Relaxed structures: Pm-3m HoTl(111) on P63/mmc Zn(0001)

1 cell of HoTl(111) on 4 of Zn(0001), with [01-1] along [11-20]; the film is strained by −0.4% and −0.4% in the plane and +0.6% along its normal. The learned potential PET-MAD placed the film on the substrate, for up to three pairs of terminations. DFT then relaxed up to 6 Å on each side of the interface, with the rest of the substrate held and the rest of the film rigid, and the same atoms of each slab alone.

The interface (6 Ho, 6 Tl and 20 Zn atoms), relaxed in r2SCAN+rVV10:
32
Lattice="5.2555 0 0 -2.6278 4.5514 0 0 0 38.4" pbc="T T F"
Zn 1.306 0.759 7.392
Zn 3.934 0.759 7.392
Zn -0.008 3.034 7.392
Zn 2.62 3.034 7.392
Zn -0.005 1.516 9.77
Zn 2.623 1.516 9.77
Zn -1.319 3.792 9.77
Zn 1.309 3.792 9.77
Zn 1.314 0.759 12.066
Zn 3.942 0.759 12.066
Zn 0 3.034 12.066
Zn 2.628 3.034 12.066
Zn -1.349 3.812 14.349
Zn -0.012 1.486 14.35
Zn 1.334 3.817 14.354
Zn 2.616 1.523 14.927
Zn 0.006 3.025 16.396
Zn 1.3 0.742 17.317
Zn 3.96 0.743 17.28
Zn 2.631 3.048 17.317
Ho 0.004 3.028 19.146
Tl 2.626 1.513 19.9
Ho -2.605 4.532 21.058
Tl 0.018 3.017 22.303
Ho 2.654 1.494 23.286
Tl -2.612 4.534 24.411
Ho 0.015 3.017 25.495
Tl 2.641 1.501 26.623
Ho -2.613 4.531 27.68
Tl 0.013 3.014 29.049
Ho 2.642 1.499 29.933
Tl -2.618 4.537 30.902

The strained slab of Pm-3m HoTl(111) alone (6 Ho and 6 Tl atoms), relaxed in r2SCAN+rVV10:
12
Lattice="5.2555 0 0 -2.6278 4.5514 0 0 0 25.6" pbc="T T F"
Ho -0.003 3.026 6.99
Tl 2.625 1.508 7.471
Ho 2.63 4.538 8.844
Tl 0.002 3.023 10.057
Ho 2.629 1.506 11.08
Tl 2.623 4.544 12.187
Ho -0.004 3.027 13.271
Tl 2.622 1.511 14.399
Ho 2.623 4.541 15.456
Tl -0.007 3.024 16.825
Ho 2.622 1.51 17.708
Tl 2.618 4.546 18.678

The interface (6 Ho, 6 Tl and 20 Zn atoms), relaxed in r2SCAN+rVV10:
32
Lattice="5.2555 0 0 -2.6278 4.5514 0 0 0 36" pbc="T T F"
Zn 1.306 0.759 6.51
Zn 3.934 0.759 6.51
Zn -0.008 3.034 6.51
Zn 2.62 3.034 6.51
Zn -0.005 1.516 8.888
Zn 2.623 1.516 8.888
Zn -1.319 3.792 8.888
Zn 1.309 3.792 8.888
Zn 1.314 0.759 11.184
Zn 3.942 0.759 11.184
Zn 0 3.034 11.184
Zn 2.628 3.034 11.184
Zn -0.002 1.539 13.478
Zn -1.299 3.784 13.48
Zn 1.294 3.784 13.479
Zn 2.626 1.518 13.57
Zn 1.277 0.741 15.713
Zn 3.98 0.741 15.729
Zn 2.623 3.076 15.714
Zn -0.002 3.038 16.606
Tl 2.642 1.507 18.068
Ho -2.614 4.541 18.473
Tl 0.002 3.031 19.895
Ho 2.622 1.518 21.038
Tl -2.625 4.547 22.019
Ho -0.011 3.036 23.145
Tl 2.617 1.519 24.229
Ho 2.618 4.551 25.363
Tl -0.01 3.037 26.381
Ho 2.619 1.52 27.582
Tl 5.247 0.005 28.97
Ho -0.009 3.039 29.491

The strained slab of Pm-3m HoTl(111) alone (6 Ho and 6 Tl atoms), relaxed in r2SCAN+rVV10:
12
Lattice="5.2555 0 0 -2.6278 4.5514 0 0 0 25.6" pbc="T T F"
Tl 2.616 1.512 7.035
Ho 2.613 4.547 8.073
Tl -0.018 3.032 8.911
Ho 2.616 1.511 10.216
Tl 2.615 4.546 11.288
Ho -0.006 3.024 12.328
Tl 2.621 1.507 13.412
Ho 2.622 4.539 14.547
Tl -0.006 3.026 15.564
Ho 2.624 1.508 16.765
Tl 2.623 4.545 18.153
Ho -0.005 3.027 18.674
